Relaxed point defects in Mg2Ni3O8 (C2/m)

Each is one defect in a periodic cell, named by the atoms that it adds and removes. Nearby atoms may have rearranged, and its site needn't be the most stable one. Unless it was free, the lattice is the bulk crystal's, which may come from another functional.

Co in place of one Ni atom (CoMg12Ni17O48, charge +1, atomic moments summing to 1.9 μB), relaxed in r2SCAN:
78
Lattice="2.9321 0 -9.0239 4.969 8.3786 -0.0005 4.969 -8.3786 -0.0005" pbc="T T T"
Ni 7.911 2.791 -9.023
O 6.604 -4.067 -8.531
O 6.62 -1.533 -8.534
O 11.585 -1.258 -8.532
O 11.586 1.264 -8.51
O 6.634 1.523 -8.535
O 6.634 4.061 -8.535
Mg 4.896 -2.788 -8.383
Mg 9.855 -0.02 -8.382
Mg 4.954 2.791 -8.391
O 8.333 -2.802 -7.212
O 3.364 0.016 -7.212
O 8.344 2.793 -7.204
O 8.314 -5.586 -7.113
O 8.342 -0.003 -7.052
O 8.342 5.592 -7.053
Co 7.168 -6.909 -6.769
Ni 7.168 -4.195 -6.768
Ni 7.169 -1.372 -6.769
Ni 7.168 1.37 -6.768
Ni 7.168 4.219 -6.768
Ni 7.168 6.968 -6.768
O 5.995 -0.003 -6.484
O 5.995 5.592 -6.484
O 6.023 -5.586 -6.424
O 6.004 -2.801 -6.325
O 10.973 0.016 -6.325
O 5.992 2.793 -6.333
Mg 9.441 -2.788 -5.153
Mg 4.482 -0.02 -5.155
Mg 9.383 2.791 -5.146
O 7.733 -4.067 -5.006
O 7.717 -1.533 -5.003
O 2.752 -1.258 -5.005
O 2.751 1.265 -5.027
O 7.703 1.523 -5.002
O 7.703 4.06 -5.001
Ni 6.442 -2.803 -4.509
Ni 1.468 -0.003 -4.511
Ni 6.425 2.791 -4.514
O 5.161 -4.071 -4.024
O 5.162 -1.545 -4.021
O 10.132 -1.257 -4.021
O 10.129 1.268 -4.025
O 5.146 1.522 -4.021
O 5.155 4.06 -4.019
Mg 3.434 -2.795 -3.866
Mg 8.403 -0.002 -3.866
Mg 3.458 2.794 -3.833
O 6.872 -2.807 -2.696
O 1.904 0.003 -2.697
O 6.867 2.789 -2.701
O 6.876 -5.595 -2.549
O 6.873 -0.01 -2.543
O 6.876 5.589 -2.54
Ni 5.702 -6.961 -2.256
Ni 5.702 -4.225 -2.257
Ni 5.702 -1.384 -2.257
Ni 5.702 1.365 -2.256
Ni 5.702 4.215 -2.256
Ni 5.702 6.96 -2.256
O 4.529 -5.595 -1.964
O 4.531 -0.01 -1.97
O 4.528 5.589 -1.973
O 4.532 -2.807 -1.817
O 9.5 0.003 -1.816
O 4.537 2.789 -1.812
Mg 7.946 2.794 -0.68
Mg 7.97 -2.795 -0.647
Mg 3.002 -0.002 -0.647
O 6.243 -4.071 -0.489
O 6.243 -1.545 -0.493
O 1.273 -1.257 -0.492
O 1.276 1.268 -0.488
O 6.259 1.522 -0.492
O 6.25 4.06 -0.494
Ni 4.963 -2.802 -0.005
Ni 4.968 8.376 -0.002

Co in place of one Ni atom (CoMg26Ni38O104, atomic moments summing to 1 μB), loosely relaxed in r2SCAN:
169
Lattice="-1.466 11.1714 4.5119 -11.4039 0 4.513 2.0369 -8.3786 9.0234" pbc="T T T"
O -4.528 0 1.967
Co -0.724 1.436 2.249
Ni -0.73 -1.427 2.256
Ni -0.732 4.165 2.257
O -1.902 2.796 2.568
O -1.889 -0.007 2.698
Mg -8.411 0 3.868
Mg -3.448 2.796 3.866
O -5.155 -1.528 4.022
O -0.182 -1.263 4.021
O -0.185 1.277 4.024
O -5.155 1.528 4.022
O -5.156 4.059 4.021
Ni -1.462 -0.001 4.512
Ni -6.434 2.793 4.512
Ni -1.464 5.584 4.512
Ni -1.468 11.167 4.51
O -7.715 -1.528 5.004
O -2.743 -1.264 5.002
O -2.743 1.266 5
O -7.712 1.527 5.002
O -7.712 4.059 5.003
O -2.745 4.32 5.004
O -2.744 6.848 5.003
O -2.749 9.907 5.003
Mg 0.508 -2.793 5.157
Mg -4.459 0 5.157
Mg -9.414 2.795 5.155
Mg -4.46 5.586 5.159
O -5.999 -2.793 6.327
O -10.968 -0.015 6.322
O -1.028 -0.001 6.329
O -5.998 2.794 6.327
O -10.969 5.587 6.326
O -1.029 5.582 6.327
O -6 8.378 6.327
O -10.974 2.788 6.447
O -1.025 -2.795 6.476
O -5.992 0 6.477
O -1.025 2.792 6.48
O -5.994 5.585 6.478
O -1.022 8.372 6.476
Ni -2.201 -4.165 6.767
Ni -7.168 -1.372 6.769
Ni -2.198 -1.421 6.767
Ni -7.166 1.372 6.768
Ni -2.198 1.42 6.766
Ni -7.168 4.214 6.769
Ni -2.199 4.163 6.769
Ni -7.169 6.957 6.769
Ni -2.198 7.004 6.769
Ni -7.168 9.799 6.769
O -3.374 -2.793 7.057
O -8.341 0.002 7.059
O -3.374 2.792 7.058
O -8.343 5.585 7.061
O -3.374 8.373 7.06
O -8.336 -2.792 7.211
O -3.367 -0.001 7.208
O -8.339 2.792 7.209
O -3.368 5.583 7.21
O -8.337 8.378 7.21
Mg 0.057 -5.586 8.366
Mg -4.906 -2.794 8.378
Mg -9.876 -0.002 8.377
Mg 0.062 -0.001 8.377
Mg -4.905 2.792 8.378
Mg -9.875 5.587 8.381
Mg -4.905 8.379 8.377
O -1.655 -4.322 8.532
O -6.621 -4.058 8.534
O -6.621 -1.528 8.534
O -1.653 -1.266 8.533
O -1.653 1.263 8.533
O -6.621 1.527 8.533
O -6.621 4.057 8.533
O -11.584 4.319 8.535
O -1.653 4.32 8.534
O -1.653 6.849 8.534
O -11.59 6.851 8.534
O -6.622 7.114 8.534
O -11.592 9.906 8.532
Ni -2.932 -5.587 9.024
Ni -7.9 -2.793 9.025
Ni -2.932 -0.001 9.024
Ni -7.901 2.792 9.025
Ni -2.932 5.585 9.025
Ni -7.902 8.379 9.025
O 0.757 -7.105 9.513
O -4.212 -4.322 9.515
O -9.181 -4.058 9.516
O 0.753 -4.06 9.513
O -9.18 -1.528 9.515
O 0.756 -1.528 9.514
O -4.213 -1.266 9.515
O -4.213 1.264 9.515
O -9.181 1.528 9.515
O -9.18 4.057 9.516
O -4.213 4.32 9.515
O -4.213 6.85 9.514
O -9.181 7.114 9.517
Mg -5.928 -5.586 9.671
Mg -0.959 -2.794 9.668
Mg -5.927 -0.001 9.67
Mg -10.894 2.793 9.686
Mg -0.959 2.791 9.669
Mg -5.928 5.586 9.67
Mg -10.897 8.379 9.672
O -2.495 -5.587 10.838
O -7.466 -2.794 10.84
O -2.498 -0.001 10.839
O -7.465 2.792 10.839
O -2.497 5.584 10.839
O -7.46 -5.587 10.99
O -2.49 -2.793 10.988
O -7.46 -0.001 10.99
O -2.493 2.791 10.988
O -7.459 5.586 10.99
Ni -3.665 -7.008 11.28
Ni -8.635 -4.215 11.28
Ni -3.664 -4.164 11.279
Ni -8.634 -1.372 11.281
Ni -3.666 -1.422 11.28
Ni -8.634 1.37 11.281
Ni -3.667 1.42 11.28
Ni -8.633 4.214 11.281
Ni -3.667 4.163 11.28
Ni -8.634 6.957 11.281
O -9.809 -5.586 11.571
O -4.84 -2.794 11.571
O -9.808 -0.001 11.572
O 0.128 0 11.571
O -4.841 2.792 11.571
O -9.808 5.585 11.572
O -4.833 -5.585 11.721
O -9.803 -2.793 11.721
O 0.138 -2.794 11.722
O -4.835 -0.001 11.722
O -9.802 2.793 11.722
O 0.132 2.793 11.717
O -4.836 5.584 11.721
Mg -6.372 -2.792 12.89
Mg -1.403 -0.001 12.89
Mg -6.372 2.792 12.891
Mg -11.341 5.585 12.891
O -8.091 -7.112 13.049
O -8.088 -4.059 13.046
O -8.088 -1.529 13.046
O -3.119 -1.266 13.045
O -3.12 1.263 13.045
O -8.087 1.527 13.046
O -8.086 4.057 13.046
O -3.119 4.32 13.046
Ni -9.369 -2.793 13.537
Ni -4.399 -0.001 13.536
Ni -9.367 2.793 13.536
O -5.678 -1.266 14.028
O -5.678 1.264 14.028
O -10.647 1.527 14.026
O -10.646 4.057 14.028
O -5.678 4.32 14.028
Mg -7.394 -0.002 14.183
Mg -2.424 2.789 14.183
O -8.933 2.793 15.352
O -8.927 0.001 15.501
Ni -10.101 -1.371 15.792
Ni -10.103 1.372 15.792
Ni -10.102 4.213 15.794
O -6.306 2.793 16.084

W in place of one Ni atom (Mg12Ni17O48W, charge +2), loosely relaxed in r2SCAN:
78
Lattice="2.9321 0 -9.0239 4.969 8.3786 -0.0005 4.969 -8.3786 -0.0005" pbc="T T T"
O 6.598 -4.062 -8.527
O 6.617 -1.529 -8.533
O 11.585 -1.269 -8.534
O 11.576 1.27 -8.549
O 6.643 1.523 -8.541
Mg 5.015 2.804 -8.489
O 6.647 4.065 -8.541
Mg 4.89 -2.794 -8.386
Mg 9.813 -0.042 -8.421
O 8.434 -5.539 -7.151
O 8.335 -2.781 -7.215
O 3.382 -0.016 -7.22
O 8.339 2.792 -7.206
O 8.343 0.007 -7.05
O 8.346 5.581 -7.05
W 7.17 -6.788 -6.769
Ni 7.169 -4.106 -6.769
Ni 7.168 -1.346 -6.768
Ni 7.168 1.38 -6.769
Ni 7.168 4.21 -6.768
Ni 7.168 6.936 -6.768
O 5.993 0.007 -6.487
O 5.991 5.581 -6.486
O 5.903 -5.54 -6.387
O 6.002 -2.782 -6.322
O 10.955 -0.016 -6.317
O 5.997 2.792 -6.33
Mg 9.447 -2.794 -5.15
Mg 4.525 -0.042 -5.113
Mg 9.322 2.803 -5.051
O 7.739 -4.063 -5.01
O 7.719 -1.529 -5.004
O 2.751 -1.268 -5.003
O 2.761 1.271 -4.988
O 7.693 1.523 -4.997
O 7.69 4.065 -4.996
Ni 6.447 -2.8 -4.499
Ni 6.42 2.792 -4.513
Ni 6.418 8.34 -4.49
O 5.166 -4.067 -4.015
O 5.167 -1.556 -4.014
O 10.133 -1.276 -4.014
O 10.123 1.246 -4.018
O 5.15 1.525 -4.019
O 5.154 4.061 -4.016
Mg 3.433 -2.797 -3.859
Mg 8.388 -0.005 -3.865
Mg 3.487 2.812 -3.753
O 6.873 -2.811 -2.695
O 1.9 -0.017 -2.693
O 6.867 2.789 -2.698
O 6.876 -5.602 -2.534
O 6.876 -0.014 -2.532
O 6.881 5.58 -2.533
Ni 5.702 -6.974 -2.256
Ni 5.702 -4.227 -2.256
Ni 5.703 -1.386 -2.257
Ni 5.702 1.36 -2.256
Ni 5.702 4.214 -2.256
Ni 5.702 6.942 -2.257
O 4.529 -5.602 -1.977
O 4.529 -0.014 -1.982
O 4.524 5.58 -1.98
O 4.532 -2.81 -1.818
O 9.505 -0.018 -1.82
O 4.538 2.789 -1.814
Mg 7.917 2.812 -0.76
Mg 7.971 -2.797 -0.654
Mg 3.016 -0.005 -0.649
O 6.239 -4.066 -0.498
O 6.237 -1.555 -0.499
O 1.271 -1.276 -0.5
O 1.281 1.245 -0.495
O 6.255 1.525 -0.494
O 6.25 4.061 -0.496
Ni 4.958 -2.8 -0.014
Ni 4.985 2.792 0
Ni 4.986 8.339 -0.024

W in place of one Ni atom (Mg12Ni17O48W), loosely relaxed in r2SCAN:
78
Lattice="2.9321 0 -9.0239 4.969 8.3786 -0.0005 4.969 -8.3786 -0.0005" pbc="T T T"
O 11.581 1.265 -8.557
O 6.65 1.515 -8.55
O 6.648 4.057 -8.551
O 6.613 -4.078 -8.522
O 6.618 -1.533 -8.541
O 11.59 -1.277 -8.544
Mg 5.029 2.786 -8.521
Mg 9.835 -0.047 -8.396
Mg 4.918 -2.803 -8.349
O 8.525 -5.645 -7.171
O 8.355 -2.721 -7.217
O 3.385 -0.044 -7.201
O 8.35 2.794 -7.218
O 8.357 0.016 -7.058
O 8.352 5.566 -7.052
W 7.181 -6.767 -6.772
Ni 7.167 -4.151 -6.77
Ni 7.171 -1.345 -6.768
Ni 7.177 1.377 -6.771
Ni 7.173 4.203 -6.772
Ni 7.172 6.925 -6.77
O 5.992 0.02 -6.483
O 5.99 5.564 -6.489
O 5.852 -5.621 -6.375
O 5.97 -2.696 -6.308
O 10.962 -0.04 -6.34
O 6.004 2.79 -6.322
Mg 9.425 -2.804 -5.19
Mg 4.515 -0.05 -5.144
O 7.726 -4.076 -5.018
O 7.726 -1.531 -4.996
O 2.758 -1.278 -4.998
O 2.769 1.264 -4.983
O 7.703 1.517 -4.992
Mg 9.327 2.789 -5.037
O 7.701 4.057 -4.993
Ni 6.444 -2.793 -4.51
Ni 6.427 2.787 -4.514
Ni 6.425 8.329 -4.5
O 5.164 -4.068 -4.021
O 5.168 -1.545 -4.015
O 10.134 -1.295 -4.025
O 10.125 1.232 -4.022
O 5.149 1.521 -4.027
O 5.155 4.058 -4.026
Mg 3.452 -2.799 -3.86
Mg 8.408 -0.017 -3.862
Mg 3.487 2.819 -3.769
O 6.883 -2.816 -2.686
O 1.911 -0.031 -2.68
O 6.876 2.784 -2.695
O 6.884 -5.608 -2.537
O 6.884 -0.015 -2.542
O 6.89 5.57 -2.546
Ni 5.708 -6.989 -2.259
Ni 5.707 -4.228 -2.258
Ni 5.708 -1.389 -2.256
Ni 5.708 1.356 -2.258
Ni 5.707 4.209 -2.26
Ni 5.707 6.931 -2.26
O 4.532 -5.609 -1.978
O 4.532 -0.015 -1.972
O 4.525 5.57 -1.974
O 4.533 -2.815 -1.827
O 9.504 -0.03 -1.844
O 4.54 2.784 -1.821
Mg 7.963 -2.798 -0.658
Mg 3.009 -0.021 -0.654
Mg 7.927 2.818 -0.748
O 6.248 -4.068 -0.494
O 6.247 -1.548 -0.495
O 1.282 -1.297 -0.496
O 1.294 1.229 -0.5
O 6.268 1.521 -0.49
O 6.259 4.06 -0.492
Ni 4.968 -2.797 -0.001
Ni 4.992 2.787 -0.003
Ni 4.991 8.329 -0.024

W in place of one Ni atom (Mg12Ni17O48W, charge +1, atomic moments summing to 1 μB), loosely relaxed in r2SCAN:
78
Lattice="2.9321 0 -9.0239 4.969 8.3786 -0.0005 4.969 -8.3786 -0.0005" pbc="T T T"
O 11.577 1.26 -8.553
O 6.613 -4.065 -8.519
O 6.617 -1.523 -8.536
O 11.583 -1.276 -8.535
O 6.643 1.526 -8.544
Mg 5.014 2.796 -8.5
O 6.642 4.064 -8.543
Mg 9.816 -0.041 -8.404
Mg 4.912 -2.796 -8.349
O 8.49 -5.627 -7.16
O 8.368 -2.689 -7.228
O 3.375 -0.045 -7.22
O 8.337 2.798 -7.216
O 8.349 0.029 -7.052
O 8.344 5.57 -7.051
W 7.169 -6.77 -6.768
Ni 7.168 -4.123 -6.769
Ni 7.168 -1.338 -6.768
Ni 7.168 1.385 -6.768
Ni 7.168 4.208 -6.768
Ni 7.169 6.927 -6.769
O 5.987 0.029 -6.485
O 5.992 5.57 -6.486
O 5.848 -5.626 -6.377
O 5.968 -2.688 -6.309
O 10.962 -0.044 -6.317
O 5.999 2.798 -6.32
Mg 9.424 -2.796 -5.188
Mg 4.521 -0.041 -5.133
O 7.724 -4.065 -5.018
O 7.72 -1.523 -5
O 2.753 -1.275 -5.002
O 2.76 1.26 -4.984
O 7.693 1.526 -4.993
Mg 9.322 2.796 -5.037
O 7.694 4.064 -4.994
Ni 6.439 -2.786 -4.511
Ni 6.42 2.796 -4.511
Ni 6.42 8.332 -4.494
O 5.164 -4.063 -4.019
O 5.164 -1.541 -4.009
O 10.132 -1.288 -4.018
O 10.12 1.236 -4.014
O 5.146 1.528 -4.019
O 5.152 4.068 -4.019
Mg 3.446 -2.796 -3.858
Mg 8.391 -0.009 -3.867
Mg 3.48 2.823 -3.767
O 6.874 -2.81 -2.691
O 1.901 -0.024 -2.692
O 6.869 2.793 -2.695
O 6.875 -5.605 -2.535
O 6.877 -0.008 -2.536
O 6.883 5.579 -2.538
Ni 5.703 -6.982 -2.257
Ni 5.702 -4.222 -2.256
Ni 5.702 -1.384 -2.256
Ni 5.702 1.365 -2.256
Ni 5.702 4.215 -2.257
Ni 5.702 6.937 -2.257
O 4.53 -5.605 -1.978
O 4.528 -0.008 -1.977
O 4.522 5.579 -1.975
O 4.53 -2.81 -1.822
O 9.503 -0.024 -1.821
O 4.536 2.793 -1.818
Mg 7.959 -2.796 -0.655
Mg 7.925 2.823 -0.746
Mg 3.014 -0.009 -0.646
O 6.24 -4.063 -0.494
O 6.241 -1.541 -0.504
O 1.272 -1.288 -0.496
O 1.285 1.235 -0.499
O 6.259 1.528 -0.494
O 6.253 4.068 -0.493
Ni 4.965 -2.786 -0.002
Ni 4.984 2.796 -0.002
Ni 4.984 8.332 -0.02

Pd in place of one Ni atom (Mg12Ni17O48Pd), loosely relaxed in r2SCAN:
78
Lattice="2.9321 0 -9.0239 4.969 8.3786 -0.0005 4.969 -8.3786 -0.0005" pbc="T T T"
Pd 12.859 0.005 -9.023
O 6.612 -4.057 -8.534
O 6.617 -1.523 -8.526
O 11.49 -1.315 -8.474
O 11.483 1.316 -8.471
O 6.616 1.522 -8.525
O 6.611 4.057 -8.533
Mg 4.907 -2.811 -8.37
Mg 9.827 -0.001 -8.367
Mg 4.906 2.809 -8.37
O 8.33 -2.789 -7.215
O 8.329 2.789 -7.213
O 8.329 -5.589 -7.059
O 3.345 -0.001 -7.103
O 8.33 5.588 -7.058
O 8.33 0 -7.047
Ni 7.162 -4.21 -6.768
Ni 7.159 -1.37 -6.765
Ni 7.159 1.369 -6.764
Ni 7.162 4.209 -6.767
Ni 7.138 -6.941 -6.727
Ni 7.138 6.939 -6.727
O 5.982 -0.001 -6.474
O 5.98 -5.56 -6.446
O 5.981 5.559 -6.444
O 5.995 -2.792 -6.329
O 10.945 -0.001 -6.308
O 5.994 2.791 -6.329
Mg 9.411 -2.802 -5.159
Mg 4.448 0 -5.155
Mg 9.411 2.8 -5.16
O 7.711 -4.053 -5.007
O 7.706 -1.528 -5.001
O 2.735 -1.271 -4.98
O 2.735 1.272 -4.98
O 7.706 1.527 -5.001
O 7.711 4.051 -5.007
Ni 6.427 -2.792 -4.514
Ni 11.397 0 -4.514
Ni 6.426 2.791 -4.514
O 10.121 -1.273 -4.055
O 10.121 1.272 -4.054
O 5.144 -4.054 -4.025
O 5.147 -1.529 -4.031
O 5.146 1.529 -4.031
O 5.144 4.054 -4.024
Mg 3.44 -2.802 -3.873
Mg 8.406 -0.001 -3.869
Mg 3.44 2.801 -3.873
O 6.861 -2.79 -2.698
O 1.911 0 -2.719
O 6.86 2.789 -2.697
O 6.871 -5.557 -2.581
O 6.864 0 -2.554
O 6.872 5.556 -2.58
Ni 5.719 -6.94 -2.306
Ni 5.689 -4.206 -2.264
Ni 5.689 -1.372 -2.267
Ni 5.688 1.372 -2.267
Ni 5.688 4.205 -2.263
Ni 5.719 6.94 -2.309
O 4.522 -5.589 -1.979
O 4.516 0 -1.99
O 4.523 5.589 -1.977
O 9.505 -0.001 -1.934
O 4.516 -2.79 -1.821
O 4.515 2.79 -1.82
Mg 7.944 -2.809 -0.663
Mg 3.022 0 -0.662
Mg 7.943 2.809 -0.663
O 1.355 -1.32 -0.559
O 1.352 1.316 -0.558
O 6.236 -4.056 -0.497
O 6.226 -1.52 -0.507
O 6.225 1.521 -0.506
O 6.235 4.055 -0.496
Ni 4.957 -2.789 -0.006
Ni 4.956 2.789 -0.004

Pd in place of one Ni atom (Mg12Ni17O48Pd, charge +2), loosely relaxed in r2SCAN:
78
Lattice="2.9321 0 -9.0239 4.969 8.3786 -0.0005 4.969 -8.3786 -0.0005" pbc="T T T"
Ni 7.897 -2.834 -8.998
Ni 7.914 2.8 -9.017
O 11.455 1.141 -8.665
O 6.643 -4.107 -8.473
O 6.621 -1.564 -8.519
O 11.581 -1.346 -8.542
O 6.646 1.522 -8.544
Mg 5.025 2.766 -8.462
O 6.646 4.067 -8.526
Mg 4.905 -2.818 -8.367
Mg 9.79 -0.06 -8.436
O 3.375 -0.104 -7.276
O 8.341 -2.783 -7.169
O 8.35 2.78 -7.203
O 8.338 -0.007 -7.053
O 8.365 5.566 -7.017
O 8.458 -5.524 -6.923
Pd 7.098 -6.987 -6.841
Ni 7.166 -1.363 -6.762
Ni 7.176 1.372 -6.774
Ni 7.183 4.193 -6.755
Ni 7.172 6.908 -6.783
Ni 7.143 -4.142 -6.689
O 5.992 0.004 -6.533
O 5.932 -5.485 -6.423
O 6.012 5.557 -6.439
O 5.985 -2.777 -6.305
O 10.893 -0.092 -6.33
O 6.017 2.792 -6.339
O 3.6 2.099 -5.65
Mg 9.405 -2.8 -5.197
Mg 4.615 -0.032 -5.154
Mg 9.375 2.797 -5.115
O 7.685 -1.5 -4.98
O 2.763 -1.143 -5.013
O 7.677 1.51 -4.996
O 7.698 4.04 -4.986
O 7.688 -4.003 -4.938
Ni 6.408 -2.77 -4.473
Ni 11.293 -0.085 -4.521
Ni 6.41 2.78 -4.51
O 5.133 -4.051 -4
O 5.124 -1.535 -3.989
O 10.076 -1.311 -3.994
O 10.108 1.227 -4.043
O 5.093 1.508 -3.974
O 5.179 4.087 -4.018
Mg 3.421 -2.77 -3.899
Mg 8.342 0.009 -3.818
Mg 3.512 2.96 -3.703
O 6.844 -2.807 -2.671
O 1.886 -0.007 -2.743
O 6.85 2.769 -2.695
O 6.855 -5.622 -2.578
O 6.893 5.585 -2.554
O 6.831 -0.016 -2.503
Ni 5.682 -6.983 -2.267
Ni 5.719 4.215 -2.255
Ni 5.709 6.934 -2.258
Ni 5.681 -4.243 -2.246
Ni 5.664 -1.395 -2.224
Ni 5.666 1.359 -2.23
O 4.506 -5.616 -1.983
O 4.533 5.573 -1.975
O 4.499 -0.018 -1.928
O 9.489 -0.036 -1.852
O 4.516 -2.84 -1.778
O 4.526 2.817 -1.802
Mg 7.943 -2.836 -0.669
Mg 7.929 2.798 -0.694
Mg 2.993 -0.023 -0.604
O 6.231 -4.115 -0.47
O 6.229 -1.583 -0.486
O 1.28 -1.293 -0.513
O 1.238 1.24 -0.489
O 6.221 1.526 -0.488
O 6.263 4.059 -0.493
Ni 4.939 8.303 -0.048

Pt in place of one Ni atom (Mg12Ni17O48Pt, charge +2, atomic moments summing to 1.8 μB), loosely relaxed in r2SCAN:
78
Lattice="2.9321 0 -9.0239 4.969 8.3786 -0.0005 4.969 -8.3786 -0.0005" pbc="T T T"
O 11.564 1.242 -8.629
O 6.603 -4.036 -8.537
O 6.618 -1.512 -8.535
O 11.584 -1.289 -8.541
O 6.625 1.522 -8.537
O 6.628 4.052 -8.539
Mg 4.902 -2.795 -8.381
Mg 9.84 -0.03 -8.42
Mg 4.956 2.799 -8.434
O 8.339 -2.743 -7.222
O 3.397 -0.081 -7.242
O 8.341 2.782 -7.217
O 8.37 -5.443 -7.135
O 8.341 0.018 -7.074
O 8.341 5.553 -7.064
Pt 7.171 -6.91 -6.775
Ni 7.17 -4.11 -6.772
Ni 7.168 -1.336 -6.77
Ni 7.167 1.377 -6.769
Ni 7.168 4.192 -6.772
Ni 7.168 6.903 -6.774
O 5.994 0.018 -6.461
O 5.995 5.553 -6.482
O 5.971 -5.444 -6.412
O 5.996 -2.746 -6.32
O 10.942 -0.078 -6.31
O 5.995 2.783 -6.323
Mg 9.436 -2.796 -5.163
Mg 4.497 -0.029 -5.111
Mg 9.381 2.8 -5.12
O 7.737 -4.037 -5.006
O 7.715 -1.513 -5.005
O 2.753 -1.289 -5.007
O 7.712 1.523 -5.003
O 7.711 4.054 -5.004
O 2.776 1.241 -4.918
Ni 6.445 -2.786 -4.507
Ni 6.438 2.79 -4.512
Ni 6.433 8.333 -4.483
O 5.173 -4.062 -4.02
O 5.159 -1.547 -4.012
O 10.127 -1.285 -4.018
O 10.136 1.251 -4.028
O 5.163 1.534 -4.02
O 5.169 4.06 -4.023
Mg 3.443 -2.808 -3.86
Mg 8.412 0.001 -3.865
Mg 3.47 2.824 -3.807
O 6.873 -2.8 -2.696
O 1.901 -0.019 -2.688
O 6.874 2.786 -2.695
O 6.868 -0.007 -2.552
O 6.875 -5.595 -2.536
O 6.879 5.572 -2.541
Ni 5.703 -6.969 -2.26
Ni 5.704 -4.223 -2.259
Ni 5.701 -1.378 -2.26
Ni 5.703 1.362 -2.259
Ni 5.703 4.208 -2.259
Ni 5.702 6.934 -2.262
O 4.536 -5.596 -1.976
O 4.531 -0.006 -1.976
O 4.527 5.573 -1.98
O 4.531 -2.8 -1.823
O 9.503 -0.02 -1.839
O 4.533 2.786 -1.822
Mg 7.962 -2.807 -0.661
Mg 2.996 0 -0.655
Mg 7.933 2.824 -0.715
O 6.233 -4.055 -0.497
O 6.244 -1.54 -0.507
O 1.276 -1.287 -0.507
O 1.272 1.247 -0.495
O 6.241 1.53 -0.497
O 6.238 4.059 -0.495
Ni 4.959 -2.78 -0.012
Ni 4.968 2.788 -0.006
Ni 4.972 8.333 -0.042

Pt in place of one Ni atom (Mg12Ni17O48Pt, charge +1, atomic moments summing to 0.9 μB), loosely relaxed in r2SCAN:
78
Lattice="2.9321 0 -9.0239 4.969 8.3786 -0.0005 4.969 -8.3786 -0.0005" pbc="T T T"
O 11.554 1.23 -8.627
O 6.599 -4.034 -8.535
O 6.616 -1.511 -8.533
O 11.584 -1.289 -8.535
O 6.617 1.527 -8.534
O 6.62 4.057 -8.533
Mg 4.897 -2.794 -8.375
Mg 9.834 -0.024 -8.423
Mg 4.947 2.804 -8.421
O 8.339 -2.741 -7.22
O 3.395 -0.083 -7.232
O 8.336 2.784 -7.216
O 8.366 -5.436 -7.125
O 8.344 0.02 -7.067
O 8.344 5.553 -7.056
Pt 7.169 -6.91 -6.767
Ni 7.167 -4.106 -6.768
Ni 7.166 -1.335 -6.768
Ni 7.165 1.378 -6.767
Ni 7.165 4.194 -6.767
Ni 7.166 6.903 -6.767
O 5.988 0.019 -6.468
O 5.987 5.554 -6.478
O 5.965 -5.436 -6.414
O 5.993 -2.741 -6.317
O 10.938 -0.082 -6.302
O 5.994 2.784 -6.318
Mg 9.434 -2.794 -5.158
Mg 4.497 -0.024 -5.114
Mg 9.385 2.804 -5.117
O 7.733 -4.035 -5.001
O 7.716 -1.511 -5.003
O 2.747 -1.288 -4.999
O 7.714 1.527 -5.001
O 7.711 4.056 -5.001
O 2.777 1.231 -4.908
Ni 6.442 -2.78 -4.503
Ni 6.438 2.791 -4.507
Ni 6.428 8.337 -4.477
O 5.165 -4.056 -4.017
O 5.159 -1.538 -4.01
O 10.121 -1.284 -4.01
O 10.128 1.254 -4.022
O 5.168 1.53 -4.018
O 5.163 4.06 -4.019
Mg 3.44 -2.804 -3.856
Mg 8.399 0.002 -3.859
Mg 3.469 2.819 -3.806
O 6.872 -2.799 -2.692
O 1.897 -0.017 -2.68
O 6.873 2.792 -2.689
O 6.871 -5.591 -2.538
O 6.876 -0.003 -2.532
O 6.878 5.574 -2.538
Ni 5.7 -6.966 -2.255
Ni 5.7 -4.217 -2.256
Ni 5.7 -1.376 -2.256
Ni 5.7 1.37 -2.255
Ni 5.7 4.209 -2.255
Ni 5.7 6.936 -2.256
O 4.529 -5.591 -1.972
O 4.523 -0.003 -1.98
O 4.521 5.574 -1.973
O 4.527 -2.798 -1.821
O 9.503 -0.017 -1.831
O 4.526 2.792 -1.821
Mg 7.96 -2.804 -0.654
Mg 3 0.002 -0.652
Mg 7.93 2.819 -0.705
O 6.234 -4.055 -0.495
O 6.241 -1.538 -0.502
O 1.279 -1.285 -0.501
O 1.271 1.253 -0.489
O 6.231 1.53 -0.493
O 6.237 4.06 -0.491
Ni 4.958 -2.78 -0.009
Ni 4.961 2.791 -0.003
Ni 4.972 8.336 -0.034
